Relaxed point defects in Si4O7 (P32)

Each is one defect in a periodic cell, named by the atoms that it adds and removes. Nearby atoms may have rearranged, and its site needn't be the most stable one. Unless it was free, the lattice is the bulk crystal's, which may come from another functional.

One Si vacancy (O42Si23, charge -2), loosely relaxed in r2SCAN:
65
Lattice="9.5973 0 0 4.7986 8.3115 0 0 0 10.4993" pbc="T T T"
Si 7.048 2.821 0.094
Si 9.46 6.915 0.084
O 10.749 3.912 0.627
O 8.5 8.099 0.563
O 6.167 4.048 0.674
O 3.078 2.245 1.037
O 8.017 2.147 1.212
O 10.376 6.394 1.301
Si 8.76 0.676 1.575
Si 3.525 0.872 1.744
Si 10.95 4.979 1.817
O 5.511 6.614 1.771
Si 6.099 5.174 1.909
O 12.475 5.06 2.289
O 7.447 0.018 2.444
O 4.978 1.093 2.443
O 7.686 5.184 2.355
O 2.446 0.309 2.8
O 5.283 4.374 3.125
O 10.105 4.505 3.093
Si 6.13 0.367 3.328
Si 0.886 0.368 3.381
Si 8.573 4.631 3.556
Si 3.79 4.754 3.598
O 8.125 3.173 4.023
O 10.204 7.4 4.024
O 1.104 1.763 4.306
O 3.212 3.436 4.368
O 6.519 1.273 4.615
O 3.708 6.08 4.552
O 8.465 5.65 4.805
Si 1.999 2.744 5.202
Si 7.397 2.461 5.258
Si 9.344 6.903 5.304
Si 4.738 7.162 5.272
O 10.707 3.956 5.805
O 8.345 7.991 5.932
O 6.428 3.523 5.978
O 5.811 6.147 6.005
O 8.51 1.864 6.27
O 2.576 1.962 6.504
O 10.362 6.448 6.468
Si 6.274 4.865 6.872
Si 10.938 5.03 6.99
Si 8.645 0.457 7.159
Si 3.115 0.607 7.2
O 12.473 5.195 7.363
O 7.712 5.213 7.535
O 7.09 0.425 7.728
O 4.466 0.952 8.028
O 5.249 4.446 8.032
O 6.77 8.215 8.123
O 10.097 4.533 8.282
Si 3.932 5.218 8.635
Si 5.865 0.576 8.753
Si 8.576 4.687 8.79
Si 0.644 0.509 9.033
O 4.275 6.699 9.042
O 1.5 1.967 9.41
O 7.994 3.306 9.355
O 10.471 7.439 9.444
O 3.277 4.086 9.648
O 6.109 1.676 9.918
O 8.521 5.768 9.979
Si 2.275 3.025 10.345

One Si vacancy (O42Si23, charge -4), loosely relaxed in r2SCAN:
65
Lattice="9.5973 0 0 4.7986 8.3115 0 0 0 10.4993" pbc="T T T"
Si 9.477 6.963 0.011
Si 7.017 2.868 0.138
O 10.857 3.909 0.479
O 6.098 4.129 0.612
O 8.486 8.056 0.617
O 2.978 2.156 1.139
O 10.444 6.428 1.177
O 7.899 2.289 1.341
Si 8.597 0.628 1.464
Si 11.038 5.004 1.647
Si 3.5 0.798 1.823
Si 6.103 5.219 1.876
O 5.578 6.687 1.865
O 12.495 5.141 2.268
O 7.701 5.192 2.276
O 4.966 1.094 2.446
O 7.479 0.163 2.722
O 2.5 0.227 2.931
O 10.107 4.492 2.899
O 5.3 4.391 3.076
Si 0.839 0.333 3.317
Si 6.11 0.495 3.426
Si 8.61 4.649 3.461
Si 3.807 4.783 3.548
O 8.061 3.279 4.075
O 10.332 7.429 4.055
O 3.196 3.427 4.195
O 1.117 1.708 4.392
O 3.751 6.021 4.59
O 6.259 1.512 4.681
O 8.527 5.712 4.688
Si 2.057 2.751 5.124
Si 4.689 7.272 5.22
Si 7.209 2.663 5.293
Si 9.407 6.923 5.261
O 10.744 3.961 5.72
O 8.472 8.09 5.813
O 6.238 3.768 5.969
O 5.749 6.371 6.164
O 8.258 2.071 6.349
O 2.859 2.137 6.392
O 10.35 6.414 6.467
Si 3.52 0.829 7.048
Si 6.129 5.043 6.979
Si 10.915 4.981 6.958
Si 8.86 0.65 7.052
O 12.425 5.107 7.418
O 5.009 1.161 7.603
O 7.626 5.265 7.572
O 7.492 0.317 7.977
O 2.585 0.195 8.162
O 10.005 4.433 8.177
O 5.163 4.657 8.199
Si 6.102 0.633 8.694
Si 8.532 4.687 8.769
Si 3.641 4.777 8.841
Si 1.014 0.131 8.89
O 3.195 3.207 9.206
O 10.323 7.56 9.292
O 7.954 3.335 9.378
O 1.168 1.607 9.743
O 6.116 1.705 9.916
O 8.572 5.769 9.949
O 3.302 5.716 10.01
Si 2.156 2.707 10.339

One Si vacancy (O42Si23, charge -1, atomic moments summing to 0.5 μB), loosely relaxed in r2SCAN:
65
Lattice="9.5973 0 0 4.7986 8.3115 0 0 0 10.4993" pbc="T T T"
Si 7.044 2.823 0.053
Si 9.484 6.868 0.122
O 10.728 3.783 0.59
O 6.169 4.067 0.598
O 8.514 8.029 0.627
O 3.164 2.214 0.879
O 7.958 2.153 1.222
O 10.381 6.277 1.313
O 5.49 6.604 1.646
Si 3.499 0.881 1.716
Si 8.625 0.745 1.81
Si 10.923 4.841 1.803
Si 6.106 5.184 1.843
O 12.441 4.958 2.293
O 7.685 5.201 2.331
O 4.905 1.112 2.497
O 7.374 0.079 2.664
O 2.343 0.447 2.749
O 10.052 4.339 3.057
O 5.307 4.381 3.063
Si 5.999 0.394 3.445
Si 0.868 0.503 3.478
Si 8.528 4.56 3.521
Si 3.818 4.715 3.565
O 7.975 3.123 3.977
O 10.165 7.332 4.012
O 3.307 3.386 4.363
O 1.115 1.819 4.483
O 3.741 6.048 4.52
O 6.311 1.294 4.76
O 8.477 5.543 4.809
Si 4.75 7.171 5.19
Si 7.253 2.501 5.267
Si 2.112 2.795 5.282
Si 9.303 6.839 5.281
O 8.306 7.993 5.788
O 10.963 4.093 5.891
O 6.334 3.602 5.986
O 5.829 6.236 6.016
O 8.412 1.934 6.257
O 10.281 6.5 6.517
O 2.677 1.992 6.579
Si 6.283 4.947 6.876
Si 8.592 0.475 7
Si 3.204 0.564 7.109
Si 11.006 5.176 7.08
O 7.745 5.195 7.521
O 12.471 5.638 7.568
O 7.148 0.338 7.758
O 4.535 0.83 7.968
O 6.873 8.081 7.978
O 5.246 4.612 8.067
O 10.153 4.527 8.3
Si 0.677 0.215 8.715
Si 3.993 5.384 8.737
Si 5.907 0.521 8.76
Si 8.613 4.672 8.779
O 4.639 6.924 9.088
O 8.039 3.286 9.344
O 1.392 1.685 9.478
O 10.54 7.423 9.529
O 3.214 4.149 9.599
O 6.107 1.689 9.858
O 8.537 5.768 9.948
Si 2.235 2.93 10.253

One Si vacancy (O42Si23, charge -3, atomic moments summing to 0.6 μB), loosely relaxed in r2SCAN:
65
Lattice="9.5973 0 0 4.7986 8.3115 0 0 0 10.4993" pbc="T T T"
Si 7.044 2.8 0.146
Si 9.399 6.968 0.082
O 8.5 8.2 0.534
O 10.77 3.956 0.61
O 6.124 4.019 0.683
O 3.171 2.374 0.984
O 7.983 2.178 1.297
O 10.277 6.417 1.314
Si 8.645 0.604 1.577
Si 3.496 0.966 1.719
Si 10.88 5.012 1.825
O 5.516 6.561 1.769
Si 6.057 5.111 1.936
O 12.393 5.173 2.311
O 7.621 5.08 2.436
O 4.905 1.13 2.515
O 7.358 0.043 2.57
O 2.367 0.393 2.696
O 5.179 4.333 3.115
O 10.043 4.44 3.069
Si 0.822 0.349 3.355
Si 6.045 0.384 3.408
Si 8.53 4.515 3.611
Si 3.715 4.805 3.599
O 10.163 7.339 3.995
O 8.096 3.072 4.121
O 1.063 1.733 4.3
O 3.062 3.514 4.334
O 3.71 6.096 4.576
O 6.385 1.248 4.734
O 8.47 5.567 4.839
Si 1.938 2.714 5.183
Si 9.359 6.827 5.291
Si 4.805 7.144 5.287
Si 7.428 2.309 5.383
O 10.54 3.812 5.857
O 5.88 6.035 5.92
O 8.41 7.956 5.899
O 6.505 3.416 6.13
O 8.546 1.632 6.286
O 2.698 1.965 6.395
O 10.403 6.363 6.433
Si 6.319 4.828 6.878
Si 10.864 4.915 6.982
Si 3.291 0.66 7.124
Si 8.815 0.186 7.33
O 2.832 4.896 7.253
O 7.725 5.227 7.572
O 7.236 0.394 7.871
O 4.677 1.048 7.865
O 5.262 4.537 8.061
O 7.047 8.298 8.142
O 10.073 4.583 8.349
O 4.053 6.854 8.445
Si 3.87 5.283 8.451
Si 5.948 0.581 8.759
Si 8.548 4.71 8.852
Si 0.971 0.711 9.056
O 1.792 2.248 9.19
O 7.987 3.322 9.413
O 10.396 7.446 9.415
O 3.317 4.427 9.74
O 6.102 1.661 9.962
O 8.447 5.802 10.027
Si 2.389 3.217 10.316

One O vacancy (O41Si24, charge -2), loosely relaxed in r2SCAN:
65
Lattice="9.5973 0 0 4.7986 8.3115 0 0 0 10.4993" pbc="T T T"
Si 2.216 2.944 0.031
Si 4.813 7.301 0.016
Si 9.333 6.935 0.052
O 8.419 8.17 0.516
O 10.948 4.163 0.639
O 6.288 3.593 0.705
O 5.768 6.222 0.852
O 8.383 1.973 1.017
O 2.943 2.24 1.294
O 10.241 6.526 1.318
Si 6.197 4.901 1.657
Si 8.755 0.526 1.777
Si 3.406 0.79 1.83
Si 10.963 5.194 1.877
O 7.666 5.146 2.302
O 12.424 5.543 2.417
O 7.314 0.153 2.508
O 4.815 1.018 2.58
O 2.298 0.093 2.77
O 5.177 4.522 2.839
O 10.079 4.54 3.061
Si 6.04 0.408 3.446
Si 8.547 4.634 3.546
Si 0.851 0.443 3.574
Si 3.906 5.208 3.635
O 8.071 3.199 4.071
O 10.295 7.339 4.091
O 1.345 1.883 4.297
O 3.251 3.881 4.391
O 6.329 1.401 4.684
O 8.408 5.698 4.755
Si 4.532 7.163 5.072
Si 2.175 2.957 5.165
Si 7.345 2.477 5.328
Si 9.317 6.91 5.3
O 8.367 8.095 5.811
O 10.713 3.974 5.863
O 5.582 6.067 5.924
O 6.436 3.548 6.123
O 8.464 1.818 6.277
O 2.956 2.223 6.389
O 10.243 6.441 6.531
Si 6.181 4.957 6.884
Si 8.816 0.355 7.036
Si 3.382 0.817 7.054
Si 10.852 5.047 7.053
O 12.37 5.238 7.527
O 7.614 5.361 7.564
O 7.322 0.041 7.739
O 4.824 1.011 7.772
O 2.273 0.282 8.084
O 5.222 4.665 8.163
O 9.995 4.524 8.308
Si 6.04 0.365 8.628
Si 8.468 4.72 8.777
Si 3.767 4.96 8.778
Si 0.798 0.571 8.869
O 7.939 3.276 9.22
O 10.284 7.314 9.308
O 3.319 3.61 9.549
O 1.279 1.899 9.787
O 3.751 6.25 9.752
O 6.369 1.338 9.882
O 8.408 5.712 10.051
Si 7.266 2.531 10.484

One O vacancy (O41Si24, charge -1, atomic moments summing to 0.3 μB), loosely relaxed in r2SCAN:
65
Lattice="9.5973 0 0 4.7986 8.3115 0 0 0 10.4993" pbc="T T T"
Si 7.223 2.549 0.005
Si 4.803 7.29 0.034
Si 9.343 6.914 0.054
O 8.409 8.141 0.503
O 10.948 4.154 0.625
O 6.257 3.614 0.742
O 5.795 6.258 0.856
O 8.352 1.972 1.017
O 2.894 2.198 1.248
O 10.26 6.52 1.32
Si 6.216 4.939 1.677
Si 8.736 0.55 1.791
Si 3.399 0.772 1.803
Si 10.965 5.177 1.872
O 7.697 5.165 2.289
O 12.426 5.531 2.432
O 7.331 0.159 2.564
O 4.805 1.017 2.557
O 2.299 0.073 2.761
O 5.218 4.647 2.907
O 10.09 4.514 3.059
Si 6.012 0.409 3.444
Si 8.557 4.626 3.538
Si 0.882 0.468 3.555
Si 3.875 5.202 3.666
O 8.038 3.194 4.039
O 10.297 7.327 4.082
O 1.346 1.888 4.294
O 3.267 3.859 4.406
O 6.294 1.398 4.688
O 8.419 5.673 4.761
Si 4.588 7.148 5.115
Si 2.174 2.951 5.182
Si 7.298 2.5 5.302
Si 9.323 6.893 5.295
O 8.371 8.085 5.788
O 10.716 3.971 5.87
O 5.666 6.137 5.96
O 6.394 3.573 6.096
O 8.423 1.836 6.25
O 2.933 2.2 6.404
O 10.255 6.442 6.531
Si 6.209 4.966 6.896
Si 8.77 0.393 7.008
Si 3.398 0.794 7.038
Si 10.856 5.047 7.061
O 12.38 5.255 7.521
O 7.647 5.329 7.565
O 7.339 0.066 7.786
O 4.83 1.006 7.761
O 2.296 0.215 8.065
O 5.23 4.709 8.165
O 10.016 4.509 8.323
Si 6.026 0.371 8.648
Si 0.845 0.548 8.825
Si 8.488 4.696 8.791
Si 3.765 4.961 8.776
O 7.927 3.262 9.237
O 10.289 7.307 9.309
O 3.314 3.6 9.524
O 1.245 1.914 9.697
O 3.755 6.245 9.769
O 6.332 1.349 9.904
O 8.418 5.69 10.06
Si 2.194 2.936 10.488

One interstitial Si atom (O42Si25, charge +2), loosely relaxed in r2SCAN:
67
Lattice="9.5973 0 0 4.7986 8.3115 0 0 0 10.4993" pbc="T T T"
Si 9.406 6.781 0.015
Si 4.692 7.227 0.055
O 6.451 3.902 0.371
O 8.468 8.006 0.465
O 10.92 3.949 0.586
O 8.178 1.87 0.949
O 5.843 6.415 0.903
O 3.178 2.185 1.156
O 10.341 6.38 1.252
Si 6.343 5.019 1.537
Si 8.725 0.506 1.728
Si 3.61 0.734 1.717
Si 10.984 5.012 1.797
O 7.777 5.217 2.232
O 12.494 5.304 2.272
O 5.044 0.928 2.432
O 5.34 4.401 2.641
O 7.533 0.022 2.743
O 2.473 0.157 2.726
O 10.125 4.423 3.027
Si 0.997 0.496 3.33
Si 3.967 4.818 3.382
Si 6.119 0.327 3.479
Si 8.594 4.6 3.486
O 8.012 3.164 3.936
O 10.296 7.281 4.084
O 3.374 3.523 4.164
O 1.219 1.803 4.3
Si 4.743 6.805 4.492
O 6.367 1.322 4.737
O 8.421 5.607 4.747
Si 2.182 2.873 5.058
Si 7.225 2.584 5.214
Si 9.289 6.868 5.269
O 13.19 7.507 5.496
O 10.93 4.117 5.658
O 8.273 8.024 5.733
O 6.181 3.681 5.815
O 5.471 6.194 6.059
O 2.822 2.164 6.361
O 8.319 2.288 6.411
O 10.197 6.459 6.555
Si 6.151 4.886 6.854
Si 10.89 5.066 6.941
Si 3.189 0.723 6.962
Si 4.143 7.141 6.989
O 7.603 5.162 7.501
O 12.413 5.422 7.507
O 1.947 0.129 7.829
Si 8.455 1.577 7.85
O 4.506 0.915 7.866
O 7.166 0.581 7.968
O 10.048 4.32 8.117
O 5.18 4.638 8.116
Si 8.554 4.57 8.658
Si 5.746 0.472 8.758
Si 3.733 4.859 8.797
Si 0.735 0.486 8.879
O 7.998 2.964 9.009
O 3.186 3.465 9.329
O 10.363 7.282 9.301
O 1.333 1.641 9.871
O 8.539 5.517 9.945
O 3.744 6.039 9.899
O 5.96 1.512 9.987
Si 7.105 2.524 10.455
Si 2.262 2.793 10.479

One interstitial Si atom (O42Si25, charge +4), loosely relaxed in r2SCAN:
67
Lattice="9.5973 0 0 4.7986 8.3115 0 0 0 10.4993" pbc="T T T"
Si 7.213 2.744 0.064
Si 9.428 6.871 0.113
Si 12.095 7.044 0.247
O 10.862 4 0.435
O 6.178 3.811 0.687
O 8.578 8.036 0.698
O 5.755 6.383 0.797
O 2.801 2.094 1.083
O 8.297 2.314 1.217
O 10.703 6.377 1.159
Si 6.238 5.085 1.669
Si 3.25 0.763 1.845
Si 11.031 4.799 1.801
O 12.522 5.127 2.25
O 7.765 5.266 2.208
O 1.974 0.08 2.584
Si 8.411 1.575 2.648
O 7.125 0.583 2.763
O 4.492 1.126 2.793
O 10.044 4.332 2.952
O 5.366 4.886 3.003
Si 8.532 4.603 3.463
Si 5.734 0.54 3.624
Si 3.865 4.944 3.587
Si 0.828 0.546 3.658
O 7.915 3.04 3.826
O 10.206 7.322 4.017
O 3.457 3.571 4.303
O 1.469 1.764 4.491
O 3.689 6.252 4.526
O 8.46 5.525 4.764
O 6.051 1.462 4.918
Si 2.345 2.871 5.244
Si 7.098 2.609 5.318
Si 9.309 6.824 5.279
Si 4.694 7.312 5.27
O 10.886 3.996 5.717
O 8.365 8.033 5.767
O 6.308 3.852 5.916
O 5.745 6.437 6.171
O 8.277 2.025 6.255
O 3.061 2.19 6.53
O 10.287 6.441 6.501
Si 8.695 0.578 6.923
Si 10.923 5.032 6.934
Si 6.247 5.116 6.934
Si 3.451 0.711 7.038
O 12.455 5.254 7.402
O 7.713 5.332 7.561
O 7.459 0.176 7.935
O 4.829 0.813 7.891
O 2.326 0.114 8.053
O 10.113 4.439 8.204
O 5.272 4.784 8.222
Si 0.854 0.54 8.566
Si 3.722 4.687 8.614
Si 6.129 0.546 8.73
Si 8.607 4.656 8.713
O 3.225 3.331 9.291
O 7.994 3.286 9.267
O 1.035 1.768 9.602
O 10.739 7.391 9.632
O 3.524 5.924 9.825
O 6.356 1.483 10.014
O 8.613 5.714 9.962
Si 4.83 7.112 10.228
Si 2.094 2.755 10.304

One interstitial Si atom (O42Si25, charge -2), loosely relaxed in r2SCAN:
67
Lattice="9.5973 0 0 4.7986 8.3115 0 0 0 10.4993" pbc="T T T"
Si 2.07 2.984 0
Si 9.418 6.786 0.132
Si 4.874 7.248 0.229
O 10.772 4.174 0.586
O 6.594 3.591 0.681
O 8.41 7.932 0.658
O 8.517 1.642 0.772
O 5.87 6.128 0.942
O 2.512 1.888 1.104
O 10.444 6.472 1.312
Si 6.469 4.828 1.686
Si 3.222 0.661 1.828
Si 8.656 0.296 1.928
O 3.184 4.28 1.861
Si 11.28 5.151 1.941
O 7.911 5.198 2.305
O 7.09 0.681 2.489
O 4.534 1.211 2.6
O 5.609 4.213 2.919
O 6.983 8.275 2.869
O 10.284 4.457 3.091
Si 4.037 4.476 3.261
Si 12.847 6.564 3.288
Si 5.818 0.703 3.442
Si 8.767 4.618 3.548
Si 0.791 0.503 3.618
O 8.142 3.23 4.094
O 10.154 7.587 4.055
O 1.3 1.927 4.317
O 3.564 3.357 4.363
O 6.172 1.606 4.74
O 8.567 5.663 4.775
O 12.81 7.145 4.91
Si 2.261 2.876 5.181
Si 7.24 2.668 5.315
Si 9.348 6.967 5.292
Si 4.685 7.579 5.503
O 11.041 4.159 5.735
O 8.277 8.021 5.865
O 6.328 3.8 6.01
O 5.571 6.311 6.113
O 8.28 2.039 6.393
O 2.763 2.113 6.526
O 10.343 6.554 6.492
Si 6.166 5.083 6.964
Si 10.963 5.153 6.996
Si 3.303 0.72 7.117
Si 8.722 0.674 7.235
O 7.62 5.365 7.618
O 12.401 5.374 7.659
O 4.742 0.979 7.802
O 7.294 0.146 7.861
O 2.215 0.089 8.129
O 10.009 4.503 8.113
O 5.218 4.718 8.225
Si 5.947 0.383 8.703
Si 8.54 4.637 8.745
Si 3.771 4.981 8.896
Si 0.843 0.572 8.957
O 8.036 3.151 9.117
O 10.249 7.303 9.335
O 1.211 2.076 9.457
O 3.307 3.62 9.623
O 6.248 1.411 9.901
O 3.826 6.269 9.875
O 8.515 5.57 10.059
Si 7.395 2.423 10.435

One interstitial Si atom (O42Si25, charge -4), loosely relaxed in r2SCAN:
67
Lattice="9.5973 0 0 4.7986 8.3115 0 0 0 10.4993" pbc="T T T"
Si 7.131 2.458 0.091
Si 8.898 6.887 0.087
O 10.738 4.105 0.581
O 7.941 8.095 0.567
O 6.218 3.58 0.833
O 8.276 1.916 1.105
O 5.64 6.243 1.124
O 2.754 2.207 1.286
O 9.806 6.598 1.373
Si 11.1 5.477 1.475
Si 8.817 0.472 1.773
Si 3.247 0.779 1.836
Si 6.183 4.903 1.783
O 7.681 5.138 2.32
O 12.555 5.203 2.274
O 4.762 0.947 2.425
O 12.138 8.303 2.466
O 10.28 4.84 2.93
O 2.274 0.165 2.969
O 5.291 4.555 3.108
Si 6.044 0.444 3.296
Si 8.78 4.771 3.436
Si 3.785 4.926 3.598
Si 0.817 0.528 3.704
O 8.414 3.299 3.999
O 10.366 7.536 4.223
O 6.468 1.615 4.314
O 1.312 1.852 4.549
O 3.271 3.652 4.459
O 3.771 6.259 4.534
O 8.499 5.801 4.672
Si 7.455 2.618 5.1
Si 9.353 6.981 5.339
Si 2.18 2.899 5.381
Si 4.801 7.258 5.371
O 6.487 3.694 5.768
O 8.368 8.12 5.882
O 10.706 3.961 5.96
O 5.785 6.203 6.137
O 8.419 1.881 6.166
O 2.938 2.18 6.606
O 10.233 6.433 6.566
Si 6.115 4.806 6.892
Si 8.729 0.509 7.07
Si 10.847 5.061 7.142
Si 3.501 0.774 7.212
O 12.39 5.231 7.459
O 7.538 5.092 7.62
O 7.277 0.191 7.708
O 4.953 0.923 7.841
O 4.947 4.179 7.762
O 2.31 0.162 8.14
O 9.934 4.547 8.378
Si 3.837 5.048 8.808
Si 6.102 0.061 8.905
Si 0.885 0.539 8.915
Si 8.392 4.578 8.87
O 5.168 6.045 9.168
O 9.598 7.341 9.231
O 7.918 3.106 9.319
O 1.247 2.003 9.587
O 3.374 3.622 9.63
O 6.168 1.312 10.029
O 8.124 5.536 10.141
Si 12.177 6.66 10.153
Si 2.149 3.009 10.479
Si 4.803 7.183 10.457

One interstitial Si atom (O42Si25, charge +1, atomic moments summing to 0.5 μB), loosely relaxed in r2SCAN:
67
Lattice="9.5973 0 0 4.7986 8.3115 0 0 0 10.4993" pbc="T T T"
Si 2.357 2.845 0.023
Si 4.677 7.228 0.06
O 6.408 3.858 0.369
O 8.482 8.019 0.465
O 10.998 3.995 0.608
O 5.767 6.363 0.944
O 8.204 1.9 0.965
O 3.239 2.215 1.213
O 10.349 6.407 1.243
Si 6.296 4.958 1.533
Si 8.71 0.516 1.725
Si 3.618 0.734 1.729
Si 11.005 5.056 1.814
O 7.732 5.199 2.218
O 12.5 5.339 2.338
O 5.031 0.914 2.477
O 5.311 4.288 2.625
O 2.46 0.143 2.701
O 7.511 0.054 2.739
O 10.109 4.459 3.011
Si 0.98 0.448 3.319
Si 3.986 4.77 3.409
Si 6.124 0.344 3.518
Si 8.577 4.618 3.468
O 8.017 3.181 3.93
O 10.307 7.305 4.141
O 3.333 3.5 4.186
O 1.208 1.755 4.294
Si 4.795 6.731 4.472
O 8.396 5.648 4.705
O 6.365 1.366 4.755
Si 2.138 2.839 5.072
Si 7.214 2.645 5.222
Si 9.281 6.863 5.298
O 13.128 7.351 5.359
O 10.829 4.051 5.643
O 6.176 3.783 5.753
O 8.276 8.021 5.788
O 5.626 6.329 5.983
O 2.778 2.14 6.382
O 8.287 2.371 6.423
O 10.154 6.39 6.572
Si 6.164 4.984 6.817
Si 13.783 7.416 6.868
Si 3.186 0.722 7.015
Si 10.832 4.982 6.954
O 7.608 5.198 7.502
O 12.316 5.249 7.516
Si 8.58 1.342 7.651
O 1.972 0.138 7.926
O 7.147 0.544 7.888
O 4.514 0.945 7.897
O 9.991 4.253 8.13
O 5.176 4.7 8.052
Si 5.778 0.458 8.743
Si 8.506 4.531 8.672
Si 3.728 4.896 8.738
Si 0.777 0.562 8.986
O 7.958 2.993 9.035
O 10.349 7.267 9.272
O 3.309 3.491 9.396
O 3.727 6.086 9.845
O 8.53 5.519 9.948
O 6.03 1.434 10.012
O 1.419 1.679 9.963
Si 7.139 2.517 10.421
Si 9.403 6.781 10.496

One interstitial Si atom (O42Si25, charge +3, atomic moments summing to 0.5 μB), loosely relaxed in r2SCAN:
67
Lattice="9.5973 0 0 4.7986 8.3115 0 0 0 10.4993" pbc="T T T"
Si 7.219 2.724 0.062
Si 9.338 6.908 0.155
Si 12.338 7.07 0.325
O 10.852 4.137 0.432
O 8.436 8.173 0.494
O 6.15 3.765 0.675
O 5.931 6.379 0.702
O 2.796 2.221 1.164
O 8.294 2.309 1.235
O 10.086 6.362 1.471
Si 6.204 5.067 1.624
Si 3.219 0.795 1.767
Si 10.812 4.943 1.823
O 7.673 5.168 2.29
O 12.299 5.303 2.313
O 1.937 0.135 2.528
O 4.494 0.982 2.726
Si 8.417 1.572 2.662
O 7.149 0.563 2.783
O 5.19 4.956 2.855
O 9.992 4.166 2.973
Si 8.51 4.526 3.494
Si 3.737 5.016 3.538
Si 5.736 0.464 3.593
Si 0.825 0.553 3.654
O 7.896 2.958 3.853
O 10.284 7.263 4.072
O 3.378 3.603 4.209
O 1.488 1.708 4.559
O 3.678 6.261 4.573
O 8.495 5.476 4.778
O 5.972 1.425 4.884
Si 2.379 2.86 5.231
Si 7.047 2.527 5.314
Si 9.351 6.769 5.298
Si 4.718 7.304 5.29
O 6.297 3.823 5.837
O 10.916 3.936 5.798
O 8.419 7.999 5.755
O 5.805 6.406 6.122
O 8.198 1.946 6.278
O 3.234 2.209 6.448
O 10.308 6.395 6.536
Si 6.293 5.073 6.87
Si 8.708 0.544 6.988
Si 3.53 0.721 6.997
Si 10.957 5.001 6.993
O 12.489 5.254 7.429
O 7.773 5.245 7.468
O 2.333 0.197 7.946
O 4.877 0.762 7.899
O 7.472 0.076 7.97
O 5.34 4.715 8.15
O 10.139 4.438 8.264
Si 0.916 0.609 8.592
Si 3.816 4.751 8.627
Si 8.616 4.678 8.719
Si 6.14 0.428 8.786
O 8.016 3.306 9.293
O 3.294 3.453 9.388
O 1.145 1.862 9.592
O 3.762 6.066 9.726
O 10.719 7.332 9.72
O 8.515 5.811 9.873
O 6.41 1.441 10.007
Si 5.034 7.224 10.177
Si 2.121 2.889 10.362

One interstitial Si atom (O42Si25, charge -1, atomic moments summing to 0.4 μB), loosely relaxed in r2SCAN:
67
Lattice="9.5973 0 0 4.7986 8.3115 0 0 0 10.4993" pbc="T T T"
Si 9.526 6.74 0.149
Si 4.827 7.304 0.223
O 10.579 3.741 0.532
O 6.531 3.641 0.602
O 8.492 1.74 0.773
O 8.635 7.868 0.833
O 5.788 6.167 0.938
O 2.767 1.87 0.978
O 10.619 6.22 1.222
Si 6.362 4.84 1.642
Si 10.956 4.731 1.746
Si 8.659 0.453 1.909
Si 3.316 0.665 1.877
O 2.907 4.391 2.016
O 7.781 5.189 2.327
O 7.071 0.686 2.467
O 2.157 0.008 2.789
O 4.527 1.237 2.78
O 5.421 4.197 2.795
O 10.127 4.442 3.09
Si 3.926 4.572 3.298
Si 13.427 6.807 3.435
Si 5.859 0.665 3.504
Si 0.805 0.555 3.601
Si 8.609 4.626 3.588
O 10.25 7.48 4.002
O 8.022 3.236 4.129
O 1.383 2.001 4.212
O 3.531 3.53 4.475
O 6.218 1.508 4.84
O 8.515 5.691 4.788
O 12.927 7.242 4.985
Si 2.234 2.908 5.217
Si 9.378 6.965 5.257
Si 7.223 2.638 5.403
Si 4.82 7.664 5.604
O 10.945 4.144 5.767
O 8.355 8.1 5.754
O 6.301 3.756 6.11
O 5.646 6.318 6.111
O 8.344 2.067 6.431
O 2.701 2.092 6.537
O 10.325 6.557 6.495
Si 6.199 5.098 7.003
Si 10.959 5.168 7.008
Si 3.259 0.677 7.07
Si 8.705 0.686 7.277
O 7.672 5.371 7.62
O 12.433 5.4 7.593
O 7.229 0.185 7.788
O 4.632 0.929 7.879
O 6.933 8.226 7.963
O 10.074 4.548 8.2
O 5.242 4.825 8.283
Si 5.919 0.386 8.693
Si 8.573 4.655 8.759
Si 0.852 0.46 8.89
Si 3.763 5.079 8.877
O 8.053 3.169 9.096
O 1.404 1.94 9.269
O 10.331 7.288 9.366
O 3.265 3.753 9.651
O 6.247 1.427 9.872
O 3.756 6.368 9.855
O 8.552 5.573 10.095
Si 7.361 2.471 10.394
Si 2.141 2.83 10.36

One interstitial O atom (O43Si24, charge +2), loosely relaxed in r2SCAN:
67
Lattice="9.5973 0 0 4.7986 8.3115 0 0 0 10.4993" pbc="T T T"
Si 7.127 2.588 0.046
Si 9.403 6.819 0.074
O 6.364 3.958 0.309
O 8.473 8.061 0.518
O 10.908 4.008 0.554
O 13.52 8.142 0.728
O 5.886 6.454 0.915
O 3.194 2.267 1.186
O 8.116 2.227 1.268
O 10.307 6.433 1.339
Si 6.316 5.027 1.525
Si 3.594 0.809 1.747
Si 10.951 5.036 1.797
Si 8.632 0.836 1.979
O 12.47 5.283 2.237
O 7.737 5.182 2.258
O 4.978 0.977 2.553
O 5.311 4.431 2.643
O 2.398 0.277 2.728
O 7.521 0.29 3.004
O 10.107 4.411 3.023
Si 3.891 4.717 3.328
Si 0.99 0.677 3.4
Si 8.585 4.61 3.51
Si 6.049 0.456 3.641
O 8.05 3.174 4.028
O 3.32 3.43 4.091
O 10.377 7.339 4.206
O 4.148 5.966 4.37
O 1.212 1.824 4.502
O 8.415 5.697 4.71
Si 5.26 6.986 4.835
O 6.218 1.478 4.893
Si 2.22 2.917 5.156
Si 7.183 2.696 5.304
Si 9.312 6.896 5.329
O 10.919 4.142 5.681
O 6.242 3.927 5.763
O 8.357 8.124 5.757
O 5.856 6.503 6.235
O 2.973 2.272 6.425
O 8.24 2.305 6.501
O 10.12 6.423 6.642
Si 6.219 5.043 6.913
Si 3.374 0.827 7.01
Si 10.886 5.057 7.003
O 12.363 5.36 7.527
O 7.654 5.155 7.628
O 2.157 0.248 7.916
O 4.726 0.98 7.869
Si 8.523 1.55 7.9
O 5.19 4.604 8.043
O 7.342 0.47 8.099
O 10.058 4.255 8.163
Si 3.741 4.83 8.694
Si 5.891 0.443 8.829
Si 8.601 4.546 8.762
Si 0.907 0.528 8.899
O 8.081 2.928 9.129
O 3.224 3.443 9.325
O 10.361 7.276 9.353
O 3.863 5.991 9.803
O 1.317 1.665 9.981
O 8.573 5.518 10.035
O 6.105 1.444 10.103
Si 4.846 7.139 10.361
Si 2.28 2.853 10.487
